Relaxed crystal structures

Li4NiH4 (P42/n), relaxed in r2SCAN:
{"group": "P4_2/n", "origin": 2, "cell": {"a": 6.015, "c": 4.175}, "sites": [["Li", "8g", 0.0384, 0.6352, 0.2478], ["Ni", "2a", 0.25, 0.25, 0.25], ["H", "8g", 0.0119, 0.677, 0.716]]}

Li4PdH4 (I4/m), relaxed in r2SCAN:
{"group": "I4/m", "cell": {"a": 6.304, "c": 4.034}, "sites": [["Pd", "2a", 0, 0, 0], ["H", "8h", 0.0825, 0.2741, 0], ["Li", "8h", 0.3875, 0.2027, 0]]}

Li4CoH4 (I4/m), relaxed in r2SCAN:
{"group": "I4/m", "cell": {"a": 6.16, "c": 3.887}, "sites": [["Co", "2a", 0, 0, 0], ["H", "8h", 0.0722, 0.2608, 0], ["Li", "8h", 0.3838, 0.2104, 0]]}

Na4RhH4 (I4/m), relaxed in r2SCAN:
{"group": "I4/m", "cell": {"a": 7.124, "c": 4.786}, "sites": [["Rh", "2a", 0, 0, 0], ["H", "8h", 0.0542, 0.2327, 0], ["Na", "8h", 0.3861, 0.2276, 0]]}

Pd4CuH4 (I4/m), relaxed in PBEsol:
{"group": "I4/m", "cell": {"a": 6.373, "c": 3.952}, "sites": [["Cu", "2a", 0, 0, 0], ["H", "8h", 0.1189, 0.3067, 0], ["Pd", "8h", 0.397, 0.2033, 0]]}

MgNi4H4 (I4/m), relaxed in PBEsol:
{"group": "I4/m", "cell": {"a": 6.183, "c": 3.481}, "sites": [["Mg", "2a", 0, 0, 0], ["H", "8h", 0.1512, 0.3319, 0], ["Ni", "8h", 0.3914, 0.1883, 0]]}

V5C4 (I4/m), relaxed in PBEsol:
{"group": "I4/m", "cell": {"a": 6.476, "c": 4.11}, "sites": [["V", "2a", 0, 0, 0], ["C", "8h", 0.0999, 0.2978, 0], ["V", "8h", 0.3868, 0.1852, 0]]}

ScTi4N4 (I4/m), relaxed in PBEsol:
{"group": "I4/m", "cell": {"a": 6.783, "c": 4.188}, "sites": [["Sc", "2a", 0, 0, 0], ["N", "8h", 0.1028, 0.3049, 0], ["Ti", "8h", 0.387, 0.1814, 0]]}

ZrTi4N4 (I4/m), relaxed in r2SCAN:
{"group": "I4/m", "cell": {"a": 6.874, "c": 4.212}, "sites": [["Zr", "2a", 0, 0, 0], ["N", "8h", 0.1039, 0.3082, 0], ["Ti", "8h", 0.392, 0.1836, 0]]}

Ti4NbN4 (P3m1), relaxed in r2SCAN:
{"group": "P3m1", "cell": {"a": 3.005, "c": 12.225}, "sites": [["Ti", "1a", 0, 0, 0], ["Ti", "1b", "1/3", "2/3", 0.1947], ["Ti", "1c", "2/3", "1/3", 0.3953], ["Ti", "1a", 0, 0, 0.5946], ["Nb", "1b", "1/3", "2/3", 0.8011], ["N", "1c", "2/3", "1/3", 0.0943], ["N", "1a", 0, 0, 0.295], ["N", "1b", "1/3", "2/3", 0.4953], ["N", "1c", "2/3", "1/3", 0.694]]}

Ti4NbN4 (Cm), relaxed in r2SCAN:
{"group": "Cm", "cell": {"a": 9.933, "b": 3.005, "c": 7.397, "beta": 119.45}, "sites": [["Nb", "2a", 0.4, 0, 0.1], ["Ti", "2a", 0.2057, 0, 0.3041], ["Ti", "2a", 0.6081, 0, 0.8922], ["Ti", "2a", 0.7966, 0, 0.6925], ["Ti", "2a", -0.0001, 0, 0.5], ["N", "2a", 0.1962, 0, 0.7918], ["N", "2a", 0.4011, 0, 0.5991], ["N", "2a", 0.6056, 0, 0.4041], ["N", "2a", 0.7951, 0, 0.1999]]}
